Relaxed crystal structures

TbRe2 (P63/mmc), relaxed in r2SCAN:
{"group": "P6_3/mmc", "cell": {"a": 5.407, "c": 8.814}, "sites": [["Tb", "4f", "1/3", "2/3", 0.0617], ["Re", "2a", 0, 0, 0], ["Re", "6h", 0.8294, 0.6588, 0.25]]}

MgCu2 (P63/mmc), relaxed in r2SCAN:
{"group": "P6_3/mmc", "cell": {"a": 4.925, "c": 8.016}, "sites": [["Mg", "4f", "1/3", "2/3", 0.0621], ["Cu", "2a", 0, 0, 0], ["Cu", "6h", 0.831, 0.662, 0.25]]}

Mg2PdCu3 (P63/mmc), relaxed in r2SCAN:
{"group": "P6_3/mmc", "cell": {"a": 4.916, "c": 8.427}, "sites": [["Mg", "4f", "1/3", "2/3", 0.0607], ["Pd", "2a", 0, 0, 0], ["Cu", "6h", 0.8295, 0.659, 0.25]]}

Mg2Cu3Zn (P63/mmc), relaxed in r2SCAN:
{"group": "P6_3/mmc", "cell": {"a": 5.012, "c": 7.938}, "sites": [["Mg", "4f", "1/3", "2/3", 0.0637], ["Zn", "2a", 0, 0, 0], ["Cu", "6h", 0.8291, 0.6582, 0.25]]}

PdBe2 (P63/mmc), relaxed in r2SCAN:
{"group": "P6_3/mmc", "cell": {"a": 4.406, "c": 7.114}, "sites": [["Pd", "4f", "1/3", "2/3", 0.0606], ["Be", "2a", 0, 0, 0], ["Be", "6h", 0.8309, 0.6618, 0.25]]}

Li2Cu3Al (P63/mmc), relaxed in r2SCAN:
{"group": "P6_3/mmc", "cell": {"a": 4.913, "c": 7.986}, "sites": [["Li", "4f", "1/3", "2/3", 0.066], ["Al", "2a", 0, 0, 0], ["Cu", "6h", 0.8292, 0.6584, 0.25]]}

CaCu2 (P63/mmc), relaxed in r2SCAN:
{"group": "P6_3/mmc", "cell": {"a": 5.3, "c": 8.461}, "sites": [["Ca", "4f", "1/3", "2/3", 0.058], ["Cu", "2a", 0, 0, 0], ["Cu", "6h", 0.8386, 0.6772, 0.25]]}

MgCu2 (P63/mmc), relaxed in r2SCAN:
{"group": "P6_3/mmc", "cell": {"a": 4.929, "c": 16}, "sites": [["Mg", "4e", 0, 0, 0.0939], ["Mg", "4f", "1/3", "2/3", 0.8437], ["Cu", "4f", "1/3", "2/3", 0.1252], ["Cu", "6g", 0.5, 0, 0], ["Cu", "6h", 0.1641, 0.3282, 0.25]]}
